Relaxed structures from a DFT study of an adlayer of Cp on Al/Co-terminated CoAl(110)

They can include metastable forms and reference structures, such as a clean host or a free molecule. Learned potentials proposed many of the starting structures, and made any amorphous part.

A slab (Al32C5Co32H5), relaxed in rev-vdW-DF2 with the first 32 atoms held:
74
Lattice="9.8332 0 0 -3.2777 9.2708 0 0 0 25" pbc="T T F"
Al 0 0 6
Co 2.458 0 6
Al 4.917 0 6
Co 7.375 0 6
Co -0.819 2.318 6
Al 1.639 2.318 6
Co 4.097 2.318 6
Al 6.555 2.318 6
Al -1.639 4.635 6
Co 0.819 4.635 6
Al 3.278 4.635 6
Co 5.736 4.635 6
Co -2.458 6.953 6
Al 0 6.953 6
Co 2.458 6.953 6
Al 4.917 6.953 6
Co 0.819 1.159 8.007
Al 3.278 1.159 8.007
Co 5.736 1.159 8.007
Al 8.194 1.159 8.007
Al 0 3.477 8.007
Co 2.458 3.477 8.007
Al 4.917 3.477 8.007
Co 7.375 3.477 8.007
Co -0.819 5.794 8.007
Al 1.639 5.794 8.007
Co 4.097 5.794 8.007
Al 6.555 5.794 8.007
Al -1.639 8.112 8.007
Co 0.819 8.112 8.007
Al 3.278 8.112 8.007
Co 5.736 8.112 8.007
Co 7.364 0.007 10.001
Al 1.632 2.323 10.01
Co 4.107 2.302 10.038
Al 6.556 2.315 10.04
Co 9.008 2.321 9.982
Al -1.637 4.634 10.004
Co 0.815 4.639 9.982
Al 3.284 4.64 9.994
Co 5.747 4.633 9.984
Co -2.453 6.944 9.984
Al 4.925 6.947 10.007
Al 0.003 6.953 10.04
Co 2.448 6.961 10.001
Co -0.801 9.267 10.038
Al 6.554 9.264 9.994
Al 4.916 0 10.079
Co 0.764 1.146 11.906
Co 2.452 3.533 11.906
Co 7.401 3.51 11.941
Co -0.843 5.759 11.941
Co 4.096 5.781 11.924
Co 5.748 8.118 11.924
Co 5.75 1.149 12.094
Al 3.191 1.22 12.126
Al 8.194 1.166 12.086
Al 0.009 3.47 12.121
Al 4.931 3.495 12.077
Al 1.632 5.793 12.086
Al 6.54 5.805 12.149
Al -1.652 8.093 12.077
Co 0.832 8.103 12.094
Al 3.32 8.082 12.058
C 5.872 0.238 13.979
C 1.727 8.288 13.979
C 5.003 1.387 14.061
C 0.355 8.731 14.061
C 3.6 0.934 14.171
H 6.847 0.22 14.473
H 5.327 2.316 14.534
H 2.064 7.373 14.474
H -0.416 8.118 14.533
H 2.9 1.431 14.846

A slab (Al32C5Co32H5), relaxed in rev-vdW-DF2 with the first 32 atoms held:
74
Lattice="9.8332 0 0 -3.2777 9.2708 0 0 0 25" pbc="T T F"
Al 0 0 6
Co 2.458 0 6
Al 4.917 0 6
Co 7.375 0 6
Co -0.819 2.318 6
Al 1.639 2.318 6
Co 4.097 2.318 6
Al 6.555 2.318 6
Al -1.639 4.635 6
Co 0.819 4.635 6
Al 3.278 4.635 6
Co 5.736 4.635 6
Co -2.458 6.953 6
Al 0 6.953 6
Co 2.458 6.953 6
Al 4.917 6.953 6
Co 0.819 1.159 8.007
Al 3.278 1.159 8.007
Co 5.736 1.159 8.007
Al 8.194 1.159 8.007
Al 0 3.477 8.007
Co 2.458 3.477 8.007
Al 4.917 3.477 8.007
Co 7.375 3.477 8.007
Co -0.819 5.794 8.007
Al 1.639 5.794 8.007
Co 4.097 5.794 8.007
Al 6.555 5.794 8.007
Al -1.639 8.112 8.007
Co 0.819 8.112 8.007
Al 3.278 8.112 8.007
Co 5.736 8.112 8.007
Co 2.45 0.006 9.989
Al 4.904 0.009 10.014
Co -0.815 2.312 9.987
Al 1.637 2.319 10.011
Co 4.089 2.324 9.989
Al 6.552 2.316 9.993
Al -1.631 4.63 10.011
Co 0.826 4.633 9.987
Co 5.73 4.649 10.013
Co 2.471 6.946 10.002
Al 0 6.957 9.993
Co 7.36 6.954 10.012
Co 4.109 9.261 10.002
Al 6.551 9.267 10.05
Al 3.28 4.641 10.05
Al 4.917 6.953 10.063
Co 0.83 1.195 11.949
Co 5.74 1.195 11.928
Co 7.355 3.445 11.911
Co 2.428 3.454 11.949
Co -0.797 5.824 11.911
Co 0.785 8.096 11.927
Al 3.2 8.165 12.048
Al 3.29 1.15 12.141
Al 8.192 1.171 12.101
Al -0.028 3.496 12.126
Al 4.895 3.481 12.09
Al 6.625 5.745 12.122
Al 1.626 5.791 12.1
Co 4.097 5.83 12.091
Al -1.65 8.131 12.091
Co 5.705 8.101 12.088
C 4.443 7.259 13.889
C 4.442 5.808 14.129
C 5.802 7.77 14.124
H 3.588 7.853 14.251
H 3.583 5.302 14.574
C 5.798 5.481 14.566
C 6.584 6.616 14.564
H 5.971 8.75 14.575
H 6.133 4.482 14.844
H -2.195 6.654 14.841

A slab (Al32C5Co32H5), relaxed in rev-vdW-DF2 with the first 32 atoms held:
74
Lattice="9.8332 0 0 -3.2777 9.2708 0 0 0 25" pbc="T T F"
Al 0 0 6
Co 2.458 0 6
Al 4.917 0 6
Co 7.375 0 6
Co -0.819 2.318 6
Al 1.639 2.318 6
Co 4.097 2.318 6
Al 6.555 2.318 6
Al -1.639 4.635 6
Co 0.819 4.635 6
Al 3.278 4.635 6
Co 5.736 4.635 6
Co -2.458 6.953 6
Al 0 6.953 6
Co 2.458 6.953 6
Al 4.917 6.953 6
Co 0.819 1.159 8.007
Al 3.278 1.159 8.007
Co 5.736 1.159 8.007
Al 8.194 1.159 8.007
Al 0 3.477 8.007
Co 2.458 3.477 8.007
Al 4.917 3.477 8.007
Co 7.375 3.477 8.007
Co -0.819 5.794 8.007
Al 1.639 5.794 8.007
Co 4.097 5.794 8.007
Al 6.555 5.794 8.007
Al -1.639 8.112 8.007
Co 0.819 8.112 8.007
Al 3.278 8.112 8.007
Co 5.736 8.112 8.007
Al 0 0 10.004
Co 2.449 0.001 9.984
Co -0.812 2.314 9.982
Al 1.64 2.32 10.041
Co 4.089 2.332 10.037
Al 6.565 2.311 10.01
Al -1.635 4.642 9.994
Co 0.832 4.628 10.002
Co 5.72 4.638 10.036
Co 2.47 6.944 10.002
Co -2.462 6.961 9.984
Al -0.007 6.958 10.008
Al 4.915 6.952 10.04
Al 1.634 9.265 9.994
Co 4.103 9.265 9.983
Al 3.28 4.634 10.079
Co 0.797 1.124 11.941
Co 5.745 1.1 11.906
Co 7.434 3.487 11.906
Co -0.828 5.787 11.924
Co 0.824 8.123 11.924
Co 5.763 8.146 11.941
Al 3.266 1.139 12.076
Al 8.188 1.163 12.12
Al 5.007 3.412 12.122
Al 0.004 3.468 12.087
Co 2.449 3.487 12.097
Al 1.6 5.823 12.06
Co 4.09 5.799 12.094
Al 6.572 5.811 12.075
Al -1.621 8.099 12.149
Al 3.288 8.11 12.088
C 2.338 4.401 13.982
C 3.212 5.617 13.983
C 3.201 3.246 14.064
C 4.581 5.166 14.06
C 4.606 3.692 14.17
H 2.873 2.318 14.537
H 1.364 4.424 14.477
H 5.358 5.773 14.528
H 2.882 6.533 14.48
H 5.308 3.19 14.837

A slab (Al32C10Co32H10), relaxed in rev-vdW-DF2 with the first 32 atoms held:
84
Lattice="9.8332 0 0 -3.2777 9.2708 0 0 0 25" pbc="T T F"
Al 0 0 6
Co 2.458 0 6
Al 4.917 0 6
Co 7.375 0 6
Co -0.819 2.318 6
Al 1.639 2.318 6
Co 4.097 2.318 6
Al 6.555 2.318 6
Al -1.639 4.635 6
Co 0.819 4.635 6
Al 3.278 4.635 6
Co 5.736 4.635 6
Co -2.458 6.953 6
Al 0 6.953 6
Co 2.458 6.953 6
Al 4.917 6.953 6
Co 0.819 1.159 8.007
Al 3.278 1.159 8.007
Co 5.736 1.159 8.007
Al 8.194 1.159 8.007
Al 0 3.477 8.007
Co 2.458 3.477 8.007
Al 4.917 3.477 8.007
Co 7.375 3.477 8.007
Co -0.819 5.794 8.007
Al 1.639 5.794 8.007
Co 4.097 5.794 8.007
Al 6.555 5.794 8.007
Al -1.639 8.112 8.007
Co 0.819 8.112 8.007
Al 3.278 8.112 8.007
Co 5.736 8.112 8.007
Co 7.354 0.009 9.987
Al 1.638 2.317 10.001
Co 4.113 2.296 10.021
Co 8.997 2.339 10.021
Co 0.794 4.643 10.021
Al 3.286 4.647 9.974
Co 5.757 4.627 9.987
Co -2.443 6.936 9.988
Co 2.443 6.97 9.987
Al 4.917 6.953 9.99
Co -0.794 9.262 10.021
Al 6.547 9.259 9.974
Al 4.914 0.001 10.068
Al 6.555 2.318 10.056
Al -1.637 4.634 10.068
Al 0 6.953 10.057
Co 0.775 1.096 11.864
Co 2.502 3.538 11.863
Co 4.095 5.792 11.905
Co 5.738 8.114 11.906
Al 8.193 1.142 12.042
Al 4.916 3.493 12.041
Al 1.655 5.8 12.042
Al -1.654 8.104 12.043
Co 5.735 1.135 12.09
Al 3.188 1.222 12.124
Al 0.089 3.412 12.123
Co 7.373 3.503 12.09
Co -0.84 5.784 12.091
Al 6.513 5.824 12.055
Co 0.844 8.12 12.092
Al 3.321 8.082 12.055
C 5.87 0.247 13.975
C 4.995 1.395 14.045
C 8.105 3.245 14.045
C 7.241 4.402 13.974
C -0.347 5.165 14.047
C -1.718 5.617 13.976
C 1.731 8.294 13.976
C 0.355 8.732 14.047
C 3.59 0.937 14.158
C -0.32 3.688 14.158
H 6.845 0.225 14.471
H 5.308 2.329 14.519
H 7.781 2.317 14.523
H 6.266 4.434 14.469
H 0.433 5.766 14.52
H -2.058 6.531 14.474
H 2.081 7.384 14.472
H -0.417 8.123 14.524
H 0.366 3.194 14.85
H 2.899 1.425 14.85

A slab (Al32C10Co32H10), relaxed in rev-vdW-DF2 with the first 32 atoms held:
84
Lattice="9.8332 0 0 -3.2777 9.2708 0 0 0 25" pbc="T T F"
Al 0 0 6
Co 2.458 0 6
Al 4.917 0 6
Co 7.375 0 6
Co -0.819 2.318 6
Al 1.639 2.318 6
Co 4.097 2.318 6
Al 6.555 2.318 6
Al -1.639 4.635 6
Co 0.819 4.635 6
Al 3.278 4.635 6
Co 5.736 4.635 6
Co -2.458 6.953 6
Al 0 6.953 6
Co 2.458 6.953 6
Al 4.917 6.953 6
Co 0.819 1.159 8.007
Al 3.278 1.159 8.007
Co 5.736 1.159 8.007
Al 8.194 1.159 8.007
Al 0 3.477 8.007
Co 2.458 3.477 8.007
Al 4.917 3.477 8.007
Co 7.375 3.477 8.007
Co -0.819 5.794 8.007
Al 1.639 5.794 8.007
Co 4.097 5.794 8.007
Al 6.555 5.794 8.007
Al -1.639 8.112 8.007
Co 0.819 8.112 8.007
Al 3.278 8.112 8.007
Co 5.736 8.112 8.007
Co 2.432 0.005 10
Co -0.801 2.305 9.984
Co 4.079 2.334 10.026
Al 6.551 2.32 9.999
Al -1.636 4.644 9.977
Co 0.837 4.625 9.992
Co 5.715 4.647 10.026
Co 2.475 6.939 9.992
Al -0.002 6.954 10
Co 7.362 6.976 10
Al 1.632 9.265 9.976
Co 4.115 9.258 9.985
Al 9.832 0.001 10.051
Al 1.634 2.317 10.067
Al 3.279 4.635 10.07
Al 4.916 6.958 10.068
Co 5.714 1.092 11.887
Co 7.43 3.519 11.886
Co -0.843 5.778 11.902
Co 0.828 8.14 11.902
Al 8.116 1.213 12.01
Co 0.769 1.139 12.088
Al 3.259 1.151 12.056
Al 5.01 3.41 12.102
Al -0.005 3.496 12.061
Co 2.454 3.506 12.097
Al 1.582 5.835 12.052
Co 4.069 5.785 12.096
Al 6.557 5.814 12.056
Al -1.575 8.068 12.136
Al 3.258 8.109 12.061
Co 5.74 8.167 12.092
C 9.288 0.372 13.877
C 3.243 3.211 14.041
C 2.37 4.362 13.995
C 4.611 5.13 14.041
C 3.238 5.581 13.996
C 0.804 0.885 14.135
C 4.645 3.659 14.147
C 6 8.201 14.138
H 8.423 0.974 14.203
H 2.942 2.27 14.502
H 1.398 4.38 14.496
H 5.404 5.721 14.5
H 2.905 6.494 14.498
H 0.942 1.879 14.566
H 5.116 7.724 14.568
C -2.495 7.88 14.629
C -1.707 9.014 14.628
H 5.349 3.158 14.814
H -2.16 6.882 14.916
H -0.655 9.048 14.914

A slab (Al32C10Co32H10), relaxed in rev-vdW-DF2 with the first 32 atoms held:
84
Lattice="9.8332 0 0 -3.2777 9.2708 0 0 0 25" pbc="T T F"
Al 0 0 6
Co 2.458 0 6
Al 4.917 0 6
Co 7.375 0 6
Co -0.819 2.318 6
Al 1.639 2.318 6
Co 4.097 2.318 6
Al 6.555 2.318 6
Al -1.639 4.635 6
Co 0.819 4.635 6
Al 3.278 4.635 6
Co 5.736 4.635 6
Co -2.458 6.953 6
Al 0 6.953 6
Co 2.458 6.953 6
Al 4.917 6.953 6
Co 0.819 1.159 8.007
Al 3.278 1.159 8.007
Co 5.736 1.159 8.007
Al 8.194 1.159 8.007
Al 0 3.477 8.007
Co 2.458 3.477 8.007
Al 4.917 3.477 8.007
Co 7.375 3.477 8.007
Co -0.819 5.794 8.007
Al 1.639 5.794 8.007
Co 4.097 5.794 8.007
Al 6.555 5.794 8.007
Al -1.639 8.112 8.007
Co 0.819 8.112 8.007
Al 3.278 8.112 8.007
Co 5.736 8.112 8.007
Co 7.353 0.013 9.996
Al 1.638 2.318 9.996
Co 4.112 2.304 10.023
Co 8.998 2.332 10.001
Co 0.801 4.643 9.99
Al 3.285 4.649 9.974
Co 5.761 4.627 9.993
Co -2.441 6.931 9.989
Co 2.44 6.972 9.992
Al 4.915 6.956 10.003
Co -0.802 9.261 10.025
Al 6.546 9.256 9.979
Al 4.911 0.005 10.067
Al 6.557 2.324 10.069
Al -1.638 4.631 10.051
Al -0.001 6.953 10.062
Co 0.75 1.123 11.87
Co 2.47 3.558 11.865
Co 4.073 5.784 11.915
Co 5.739 8.131 11.923
Al 1.636 5.816 12.047
Co 5.714 1.145 12.092
Al 3.169 1.236 12.091
Al 8.177 1.158 12.058
Al 0.072 3.434 12.079
Al 4.911 3.499 12.053
Co 7.405 3.536 12.11
Co -0.847 5.762 12.068
Al 6.479 5.834 12.063
Al -1.661 8.101 12.059
Co 0.83 8.133 12.095
Al 3.318 8.085 12.065
C 7.691 4.714 13.934
C 5.801 0.294 13.991
C 4.917 1.438 14.027
C 1.665 8.338 13.992
C 0.288 8.775 14.029
C 3.514 0.979 14.131
C 7.859 3.278 14.132
C -0.82 5.358 14.092
H 6.803 5.229 14.33
H 6.769 0.285 14.502
H 5.199 2.385 14.493
C -0.577 3.079 14.521
C 0.087 4.29 14.506
H 2.003 7.43 14.5
H -0.499 8.182 14.501
H 7.084 2.652 14.572
H -0.744 6.33 14.585
H 1.143 4.433 14.742
H 2.821 1.466 14.822
H -0.137 2.114 14.776

A slab (Al32C10Co32H10), relaxed in rev-vdW-DF2 with the first 32 atoms held:
84
Lattice="9.8332 0 0 -3.2777 9.2708 0 0 0 25" pbc="T T F"
Al 0 0 6
Co 2.458 0 6
Al 4.917 0 6
Co 7.375 0 6
Co -0.819 2.318 6
Al 1.639 2.318 6
Co 4.097 2.318 6
Al 6.555 2.318 6
Al -1.639 4.635 6
Co 0.819 4.635 6
Al 3.278 4.635 6
Co 5.736 4.635 6
Co -2.458 6.953 6
Al 0 6.953 6
Co 2.458 6.953 6
Al 4.917 6.953 6
Co 0.819 1.159 8.007
Al 3.278 1.159 8.007
Co 5.736 1.159 8.007
Al 8.194 1.159 8.007
Al 0 3.477 8.007
Co 2.458 3.477 8.007
Al 4.917 3.477 8.007
Co 7.375 3.477 8.007
Co -0.819 5.794 8.007
Al 1.639 5.794 8.007
Co 4.097 5.794 8.007
Al 6.555 5.794 8.007
Al -1.639 8.112 8.007
Co 0.819 8.112 8.007
Al 3.278 8.112 8.007
Co 5.736 8.112 8.007
Al 0.002 0 9.973
Co 7.358 0.01 9.985
Al 1.64 2.319 9.994
Co 4.112 2.294 10.024
Co 8.992 2.334 9.986
Co 0.803 4.646 9.985
Al 3.28 4.635 9.973
Co 5.761 4.63 10.02
Co -2.443 6.929 10.024
Co 2.437 6.969 9.986
Al 4.917 6.954 9.994
Co -0.794 9.266 10.02
Al 4.914 -0.001 10.072
Al 6.552 2.31 10.061
Al 8.191 4.635 10.072
Al -0.004 6.946 10.061
Co 0.774 1.145 11.882
Co 2.469 3.527 11.889
Co 4.052 5.781 11.882
Co 5.746 8.163 11.888
Al 8.212 1.171 12.049
Al 0.051 3.443 12.033
Al 4.901 3.485 12.043
Al 1.656 5.807 12.049
Al -1.655 8.121 12.043
Al 3.329 8.078 12.033
Co 5.766 1.088 12.117
Al 3.19 1.228 12.132
Co 7.348 3.486 12.088
Co -0.791 5.724 12.116
Al 6.468 5.863 12.131
Co 0.791 8.122 12.089
C 8.086 3.541 13.998
C -0.716 4.62 13.966
C 1.529 8.174 13.998
C 2.564 9.248 13.965
C 5.169 1.254 14.082
C 6.807 4.207 14.064
C -1.393 5.894 14.081
C 0.252 8.844 14.065
C 3.724 1.019 14.19
C 6.996 5.654 14.19
H 0.263 4.462 14.431
H 3.542 9.087 14.428
H 8.287 2.59 14.498
H 5.905 3.764 14.48
H 1.727 7.221 14.498
H -0.652 8.405 14.481
H 5.645 2.072 14.617
H -0.921 6.715 14.614
H 3.075 1.629 14.821
H 6.345 6.261 14.821

A slab (Al32C15Co32H15), relaxed in rev-vdW-DF2 with the first 32 atoms held:
94
Lattice="9.8332 0 0 -3.2777 9.2708 0 0 0 25" pbc="T T F"
Al 0 0 6
Co 2.458 0 6
Al 4.917 0 6
Co 7.375 0 6
Co -0.819 2.318 6
Al 1.639 2.318 6
Co 4.097 2.318 6
Al 6.555 2.318 6
Al -1.639 4.635 6
Co 0.819 4.635 6
Al 3.278 4.635 6
Co 5.736 4.635 6
Co -2.458 6.953 6
Al 0 6.953 6
Co 2.458 6.953 6
Al 4.917 6.953 6
Co 0.819 1.159 8.007
Al 3.278 1.159 8.007
Co 5.736 1.159 8.007
Al 8.194 1.159 8.007
Al 0 3.477 8.007
Co 2.458 3.477 8.007
Al 4.917 3.477 8.007
Co 7.375 3.477 8.007
Co -0.819 5.794 8.007
Al 1.639 5.794 8.007
Co 4.097 5.794 8.007
Al 6.555 5.794 8.007
Al -1.639 8.112 8.007
Co 0.819 8.112 8.007
Al 3.278 8.112 8.007
Co 5.736 8.112 8.007
Co 2.467 0.01 10.031
Al 4.914 0.002 10.045
Co -0.821 2.328 10.028
Co 4.102 2.296 10.017
Al 6.556 2.329 10.021
Al -1.628 4.636 10.04
Co 0.794 4.637 10.025
Al 3.278 4.64 9.965
Co 5.753 4.63 9.971
Co -2.457 6.954 9.986
Al 0.02 6.955 10.032
Co 2.453 6.971 9.985
Al 4.918 6.954 10.015
Co 4.096 9.268 9.999
Al 6.546 9.263 10.013
Al 1.627 2.309 10.051
Co 2.513 3.567 11.888
Co 4.071 5.745 11.899
Al -1.577 8.068 11.946
Co 0.689 1.048 12.038
Co 5.738 1.18 12.009
Al 8.137 1.188 12.005
Al 4.922 3.483 12.033
Co 7.389 3.524 12.041
Co -0.828 5.807 12.046
Al 1.64 5.804 12.043
Al 6.52 5.79 11.975
Al 3.323 8.075 12.03
Al 3.191 1.243 12.13
Al 0.093 3.41 12.143
Co 0.886 8.142 12.082
Co 5.74 8.12 12.062
C -2.757 8.748 13.664
C 6.002 0.389 13.869
C 7.216 4.491 13.891
C -1.75 5.71 13.899
C 1.94 8.386 13.901
C 5.071 1.483 13.961
C 8.092 3.346 13.991
C -0.379 5.273 14.01
H -1.812 8.249 13.953
C 0.542 8.747 14.024
C 3.699 0.958 14.132
C -0.341 3.81 14.144
C 0.465 0.852 14.202
C 5.87 8.054 14.193
H 6.985 0.433 14.333
H 1.351 1.465 14.325
H 5.35 2.43 14.432
H 6.247 4.511 14.404
H -2.09 6.591 14.44
H 5.813 6.978 14.356
H 2.342 7.508 14.423
H 7.755 2.429 14.469
H 0.382 5.89 14.498
H -0.125 8.102 14.601
H 3.085 1.386 14.931
H 0.338 3.352 14.864
C 9.279 0.85 15.213
C 5.338 8.912 15.216
H 9.107 1.662 15.918
H 4.564 8.611 15.923

A slab (Al32C15Co32H15), relaxed in rev-vdW-DF2 with the first 32 atoms held:
94
Lattice="9.8332 0 0 -3.2777 9.2708 0 0 0 25" pbc="T T F"
Al 0 0 6
Co 2.458 0 6
Al 4.917 0 6
Co 7.375 0 6
Co -0.819 2.318 6
Al 1.639 2.318 6
Co 4.097 2.318 6
Al 6.555 2.318 6
Al -1.639 4.635 6
Co 0.819 4.635 6
Al 3.278 4.635 6
Co 5.736 4.635 6
Co -2.458 6.953 6
Al 0 6.953 6
Co 2.458 6.953 6
Al 4.917 6.953 6
Co 0.819 1.159 8.007
Al 3.278 1.159 8.007
Co 5.736 1.159 8.007
Al 8.194 1.159 8.007
Al 0 3.477 8.007
Co 2.458 3.477 8.007
Al 4.917 3.477 8.007
Co 7.375 3.477 8.007
Co -0.819 5.794 8.007
Al 1.639 5.794 8.007
Co 4.097 5.794 8.007
Al 6.555 5.794 8.007
Al -1.639 8.112 8.007
Co 0.819 8.112 8.007
Al 3.278 8.112 8.007
Co 5.736 8.112 8.007
Al 9.819 0.011 10.015
Co -0.813 2.321 9.986
Al 1.643 2.329 10.046
Co 4.088 2.322 9.993
Al 6.555 2.316 9.975
Al -1.629 4.65 9.99
Co 0.831 4.63 10.01
Al 3.289 4.63 10.035
Co 5.733 4.644 9.987
Co 2.461 6.936 9.996
Co -2.453 6.971 10.033
Al 4.919 6.96 10.043
Al 1.619 9.246 9.998
Co -0.835 9.266 10.037
Co 4.092 9.268 9.98
Al -0.007 6.957 10.069
Co 5.697 1.12 11.871
Co 7.394 3.505 11.87
Co 0.759 1.188 11.994
Al 3.257 1.178 12.013
Al 8.096 1.209 12.02
Al 5 3.43 12.013
Al 0.009 3.471 12.044
Al 1.618 5.799 12.003
Al 6.534 5.837 12.011
Al 3.272 8.088 11.991
Co 5.718 8.21 12.009
Co 2.525 3.536 12.098
Co -0.839 5.744 12.064
Co 4.093 5.764 12.053
Al -1.678 8.139 12.125
Co 0.832 8.101 12.112
H 5.853 8.398 13.832
C 9.034 0.262 13.873
C 2.913 4.543 13.942
C 0.03 5.866 13.937
C -1.326 6.339 14.022
C 0.932 7.069 13.96
C 0.328 1.145 14.146
C 3.173 3.116 14.081
C 4.195 5.273 14.073
C 0.081 8.232 14.081
H 1.353 0.801 14.247
C -1.329 7.802 14.163
H 6.87 0.495 14.437
C 7.869 0.929 14.4
C 4.595 2.995 14.413
C 5.176 4.253 14.424
H 0.295 4.934 14.436
H 2.043 4.966 14.43
H 2.451 2.442 14.539
H 7.737 5.739 14.509
H 1.899 7.042 14.469
H 5.108 2.06 14.644
H 6.225 4.446 14.644
H 4.232 6.242 14.582
H 0.427 9.132 14.596
C -0.176 2.279 14.854
H -1.999 8.252 14.899
C 8.277 2.154 14.993
H 0.438 3.071 15.28
H 7.614 2.858 15.493

A slab (Al32C15Co32H15), relaxed in rev-vdW-DF2 with the first 32 atoms held:
94
Lattice="9.8332 0 0 -3.2777 9.2708 0 0 0 25" pbc="T T F"
Al 0 0 6
Co 2.458 0 6
Al 4.917 0 6
Co 7.375 0 6
Co -0.819 2.318 6
Al 1.639 2.318 6
Co 4.097 2.318 6
Al 6.555 2.318 6
Al -1.639 4.635 6
Co 0.819 4.635 6
Al 3.278 4.635 6
Co 5.736 4.635 6
Co -2.458 6.953 6
Al 0 6.953 6
Co 2.458 6.953 6
Al 4.917 6.953 6
Co 0.819 1.159 8.007
Al 3.278 1.159 8.007
Co 5.736 1.159 8.007
Al 8.194 1.159 8.007
Al 0 3.477 8.007
Co 2.458 3.477 8.007
Al 4.917 3.477 8.007
Co 7.375 3.477 8.007
Co -0.819 5.794 8.007
Al 1.639 5.794 8.007
Co 4.097 5.794 8.007
Al 6.555 5.794 8.007
Al -1.639 8.112 8.007
Co 0.819 8.112 8.007
Al 3.278 8.112 8.007
Co 5.736 8.112 8.007
Co 4.079 2.292 9.93
Co 5.754 4.663 9.934
Co 7.364 0.006 10.013
Al 9.823 0.008 10.027
Al 1.637 2.327 10.038
Al 6.577 2.303 9.985
Co 9.005 2.326 10.012
Al -1.632 4.636 10.045
Co 0.829 4.633 10.007
Al 3.273 4.64 10.003
Co 2.466 6.946 10.008
Co -2.45 6.965 10.039
Al 4.909 6.954 10.04
Co -0.828 9.259 10.036
Al 1.642 9.266 10.045
Al -0.003 6.956 10.072
Al 4.958 3.444 11.723
Co 0.795 1.173 11.995
Al 3.272 1.171 12
Co 5.747 1.231 11.998
Co 7.317 3.445 11.995
Al 0.001 3.474 12.027
Al 1.637 5.796 12.001
Al 6.542 5.796 12.007
Al 3.279 8.113 12.026
Co 5.714 8.138 11.996
Al 8.181 1.169 12.1
Co 2.535 3.506 12.054
Co 4.095 5.713 12.066
Co -0.794 5.761 12.099
Al -1.664 8.128 12.144
Co 0.858 8.105 12.098
C 5.034 2.491 13.655
C 5.922 3.726 13.655
H 1.013 0.937 13.779
C 3.579 2.977 13.775
C 4.998 4.947 13.782
H 6.005 8.038 13.78
C 3.604 4.456 13.858
C -0.098 0.985 14.006
C 0.202 5.905 13.957
C 1.062 7.133 13.959
C 5.605 9.078 14.001
C -1.175 6.338 14.064
C 0.184 8.277 14.066
C -1.214 7.812 14.173
H 5.373 1.678 14.313
H 6.801 3.663 14.313
H 0.547 4.987 14.442
H 2.043 7.121 14.442
H 2.945 2.449 14.501
H 2.902 4.955 14.531
H 5.294 5.721 14.503
H -1.923 5.718 14.565
H 0.511 9.195 14.562
C 7.83 0.049 14.931
C -0.659 1.906 14.936
H -1.889 8.285 14.893
H -0.25 2.886 15.182
H 3.75 8.622 15.173
C 8.02 1.325 15.494
H 7.385 1.782 16.252

A slab (Al32C15Co32H15), relaxed in rev-vdW-DF2 with the first 32 atoms held:
94
Lattice="9.8332 0 0 -3.2777 9.2708 0 0 0 25" pbc="T T F"
Al 0 0 6
Co 2.458 0 6
Al 4.917 0 6
Co 7.375 0 6
Co -0.819 2.318 6
Al 1.639 2.318 6
Co 4.097 2.318 6
Al 6.555 2.318 6
Al -1.639 4.635 6
Co 0.819 4.635 6
Al 3.278 4.635 6
Co 5.736 4.635 6
Co -2.458 6.953 6
Al 0 6.953 6
Co 2.458 6.953 6
Al 4.917 6.953 6
Co 0.819 1.159 8.007
Al 3.278 1.159 8.007
Co 5.736 1.159 8.007
Al 8.194 1.159 8.007
Al 0 3.477 8.007
Co 2.458 3.477 8.007
Al 4.917 3.477 8.007
Co 7.375 3.477 8.007
Co -0.819 5.794 8.007
Al 1.639 5.794 8.007
Co 4.097 5.794 8.007
Al 6.555 5.794 8.007
Al -1.639 8.112 8.007
Co 0.819 8.112 8.007
Al 3.278 8.112 8.007
Co 5.736 8.112 8.007
Co 2.476 0.001 10.022
Al 4.916 0.01 10.047
Co 7.36 0.003 9.988
Al 1.651 2.322 10.031
Co 4.099 2.317 10.048
Co 9.001 2.331 9.978
Co 0.813 4.638 9.987
Al 3.286 4.646 10.023
Co 5.741 4.633 10.012
Al 8.191 4.627 10.033
Co -2.451 6.933 9.983
Al -0.019 6.949 10.027
Al 4.915 6.948 10.028
Co 2.457 6.96 9.994
Al 6.554 9.263 9.966
Al 6.569 2.309 10.059
Co 0.744 1.094 11.887
Co 5.783 8.156 11.904
Al 8.196 1.154 12.049
Al 0.073 3.414 11.982
Al 4.99 3.44 12.007
Co 2.468 3.619 12.043
Al 1.588 5.848 11.98
Al 6.519 5.851 12.049
Co 0.795 8.118 12
Al 3.334 8.081 12.032
Co 5.749 1.096 12.089
Al 3.164 1.221 12.129
Co 7.421 3.514 12.103
Co -0.861 5.739 12.052
Co 4.059 5.776 12.073
Al -1.643 8.092 12.071
C 3.783 4.254 13.703
C -1.014 4.226 13.773
C 5.837 0.011 13.91
C 1.582 8.155 13.865
C 5.071 1.234 14.035
H 4.595 3.583 14.042
C 0.262 8.715 13.955
C 3.628 0.903 14.133
H -0.106 3.662 14.058
C -1.038 5.66 14.107
C 7.544 3.638 14.198
C 2.437 3.831 14.172
C 3.962 5.646 14.203
H 2.171 2.795 14.346
H 1.82 7.196 14.31
H 4.942 6.07 14.399
H -0.13 6.158 14.448
H -0.57 8.171 14.408
H 3.521 9.163 14.423
H 7.502 2.603 14.545
H 5.485 2.072 14.596
C 7.555 5.867 14.845
H 3.032 1.355 14.93
C 6.856 4.685 14.928
C 2.006 4.824 15.122
C 2.916 5.858 15.167
H 7.247 6.82 15.279
H 5.927 4.544 15.477
H 1.131 4.72 15.763
H 2.896 6.689 15.873
